Relaxed crystal structures

Hf3Ta2C5 (Immm), relaxed in r2SCAN:
{"group": "Immm", "cell": {"a": 3.227, "b": 4.556, "c": 16.131}, "sites": [["Hf", "4i", 0, 0, 0.2004], ["Ta", "4i", 0, 0, 0.4013], ["Hf", "2a", 0, 0, 0], ["C", "2d", 0.5, 0, 0.5], ["C", "4j", 0.5, 0, 0.0998], ["C", "4j", 0.5, 0, 0.3032]]}

Hf4Ta3Sn2C6 (P-3m1), relaxed in r2SCAN:
{"group": "P-3m1", "cell": {"a": 3.228, "c": 23.097}, "sites": [["Ta", "1a", 0, 0, 0], ["C", "2d", "1/3", "2/3", 0.0549], ["Hf", "2d", "2/3", "1/3", 0.1139], ["C", "2c", 0, 0, 0.1722], ["Ta", "2d", "1/3", "2/3", 0.2278], ["C", "2d", "2/3", "1/3", 0.2827], ["Hf", "2c", 0, 0, 0.3368], ["Sn", "2d", "1/3", "2/3", 0.442]]}

Sc5Ta2C6F2 (R-3m), relaxed in r2SCAN:
{"group": "R-3m", "cell": {"a": 3.223, "c": 61.042}, "sites": [["Sc", "3a", 0, 0, 0], ["C", "6c", 0, 0, 0.6897], ["Ta", "6c", 0, 0, 0.3768], ["C", "6c", 0, 0, 0.0632], ["Sc", "6c", 0, 0, 0.754], ["C", "6c", 0, 0, 0.4429], ["Sc", "6c", 0, 0, 0.1304], ["F", "6c", 0, 0, 0.8156]]}

NaHf3TaC3S2 (R3m), relaxed in r2SCAN:
{"group": "R3m", "cell": {"a": 3.362, "c": 44.363}, "sites": [["Na", "3a", 0, 0, 0], ["S", "3a", 0, 0, 0.7108], ["Hf", "3a", 0, 0, 0.4154], ["C", "3a", 0, 0, 0.1087], ["Ta", "3a", 0, 0, 0.8043], ["C", "3a", 0, 0, 0.4982], ["Hf", "3a", 0, 0, 0.193], ["C", "3a", 0, 0, 0.892], ["Hf", "3a", 0, 0, 0.5847], ["S", "3a", 0, 0, 0.2895]]}

NaHf3TaC3Se2 (R3m), relaxed in r2SCAN:
{"group": "R3m", "cell": {"a": 3.396, "c": 45.787}, "sites": [["Na", "3a", 0, 0, 0], ["Se", "3a", 0, 0, 0.7124], ["Hf", "3a", 0, 0, 0.4188], ["C", "3a", 0, 0, 0.1107], ["Ta", "3a", 0, 0, 0.8054], ["C", "3a", 0, 0, 0.4983], ["Hf", "3a", 0, 0, 0.1921], ["C", "3a", 0, 0, 0.89], ["Hf", "3a", 0, 0, 0.5815], ["Se", "3a", 0, 0, 0.288]]}

KHf3TaC3S2 (R3m), relaxed in r2SCAN:
{"group": "R3m", "cell": {"a": 3.375, "c": 46.471}, "sites": [["K", "3a", 0, 0, 0], ["S", "3a", 0, 0, 0.7168], ["Hf", "3a", 0, 0, 0.4194], ["C", "3a", 0, 0, 0.1114], ["Ta", "3a", 0, 0, 0.8057], ["C", "3a", 0, 0, 0.4983], ["Hf", "3a", 0, 0, 0.1918], ["C", "3a", 0, 0, 0.8892], ["Hf", "3a", 0, 0, 0.5807], ["S", "3a", 0, 0, 0.2835]]}

KHf20Ta6C24Se4 (P2/m), relaxed in r2SCAN:
{"group": "P2/m", "cell": {"a": 5.68, "b": 3.283, "c": 40.355, "beta": 92.72}, "sites": [["K", "1a", 0, 0, 0], ["Se", "2m", 0.6791, 0, 0.0639], ["Se", "2n", 0.1856, 0.5, 0.0644], ["Hf", "2m", 0.3651, 0, 0.1098], ["Hf", "2n", 0.8634, 0.5, 0.1093], ["C", "2m", 0.037, 0, 0.14], ["C", "2n", 0.5455, 0.5, 0.1406], ["Ta", "2m", 0.7183, 0, 0.1736], ["Hf", "2n", 0.2197, 0.5, 0.1736], ["C", "2m", 0.4022, 0, 0.2052], ["C", "2n", 0.8924, 0.5, 0.2049], ["Hf", "2m", 0.0752, 0, 0.2381], ["Hf", "2n", 0.5758, 0.5, 0.2383], ["C", "2m", 0.748, 0, 0.2717], ["C", "2n", 0.259, 0.5, 0.2721], ["Ta", "2m", 0.4318, 0, 0.3037], ["Hf", "2n", 0.9318, 0.5, 0.3037], ["C", "2m", 0.115, 0, 0.3359], ["C", "2n", 0.6046, 0.5, 0.3355], ["Hf", "2m", 0.7877, 0, 0.3693], ["Hf", "2n", 0.2877, 0.5, 0.3692], ["C", "2m", 0.4607, 0, 0.4024], ["C", "2n", 0.9709, 0.5, 0.4028], ["Ta", "2m", 0.1439, 0, 0.4346], ["Hf", "2n", 0.644, 0.5, 0.4346], ["C", "2m", 0.8271, 0, 0.4668], ["C", "2n", 0.3169, 0.5, 0.4664], ["Hf", "1g", 0.5, 0, 0.5], ["Hf", "1f", 0, 0.5, 0.5]]}

KHf20Ta6C24Se4 (Pm), relaxed in r2SCAN:
{"group": "Pm", "cell": {"a": 5.68, "b": 3.282, "c": 40.369, "beta": 92.75}, "sites": [["K", "1a", -0.0058, 0, 0.0001], ["Se", "1a", 0.3586, 0, 0.064], ["Se", "1b", 0.8525, 0.5, 0.0644], ["Hf", "1a", 0.7038, 0, 0.1099], ["Hf", "1b", 0.2051, 0.5, 0.1094], ["C", "1a", 0.0523, 0, 0.1401], ["C", "1b", 0.5442, 0.5, 0.1406], ["Ta", "1a", 0.3937, 0, 0.1737], ["Hf", "1b", 0.8923, 0.5, 0.1736], ["C", "1a", 0.7313, 0, 0.2052], ["C", "1b", 0.2409, 0.5, 0.2049], ["Hf", "1a", 0.0805, 0, 0.2381], ["Hf", "1b", 0.5801, 0.5, 0.2383], ["C", "1a", 0.4306, 0, 0.2717], ["C", "1b", 0.9199, 0.5, 0.2721], ["Ta", "1a", 0.7685, 0, 0.3037], ["Hf", "1b", 0.2685, 0.5, 0.3037], ["C", "1a", 0.1071, 0, 0.3359], ["C", "1b", 0.6172, 0.5, 0.3355], ["Hf", "1a", 0.457, 0, 0.3693], ["Hf", "1b", 0.957, 0.5, 0.3692], ["C", "1a", 0.8065, 0, 0.4024], ["C", "1b", 0.2964, 0.5, 0.4028], ["Ta", "1a", 0.145, 0, 0.4346], ["Hf", "1b", 0.6449, 0.5, 0.4346], ["C", "1a", 0.4837, 0, 0.4667], ["C", "1b", 0.9936, 0.5, 0.4664], ["Hf", "1a", 0.8333, 0, 0.5], ["Hf", "1b", 0.3333, 0.5, 0.5], ["C", "1a", 0.1829, 0, 0.5332], ["C", "1b", 0.673, 0.5, 0.5335], ["Ta", "1a", 0.5216, 0, 0.5654], ["Hf", "1b", 0.0217, 0.5, 0.5653], ["C", "1a", 0.8601, 0, 0.5975], ["C", "1b", 0.3702, 0.5, 0.5971], ["Hf", "1a", 0.2096, 0, 0.6307], ["Hf", "1b", 0.7096, 0.5, 0.6307], ["C", "1a", 0.5595, 0, 0.664], ["C", "1b", 0.0494, 0.5, 0.6644], ["Ta", "1a", 0.8981, 0, 0.6962], ["Hf", "1b", 0.3982, 0.5, 0.6962], ["C", "1a", 0.236, 0, 0.7282], ["C", "1b", 0.7468, 0.5, 0.7278], ["Hf", "1a", 0.5861, 0, 0.7618], ["Hf", "1b", 0.0865, 0.5, 0.7616], ["C", "1a", 0.9353, 0, 0.7947], ["C", "1b", 0.4257, 0.5, 0.795], ["Ta", "1a", 0.2727, 0, 0.8262], ["Hf", "1b", 0.7744, 0.5, 0.8263], ["C", "1a", 0.6146, 0, 0.8599], ["C", "1b", 0.1221, 0.5, 0.8593], ["Hf", "1a", 0.9633, 0, 0.8901], ["Hf", "1b", 0.4611, 0.5, 0.8904], ["Se", "1a", 0.3129, 0, 0.9359], ["Se", "1b", 0.8096, 0.5, 0.9355]]}
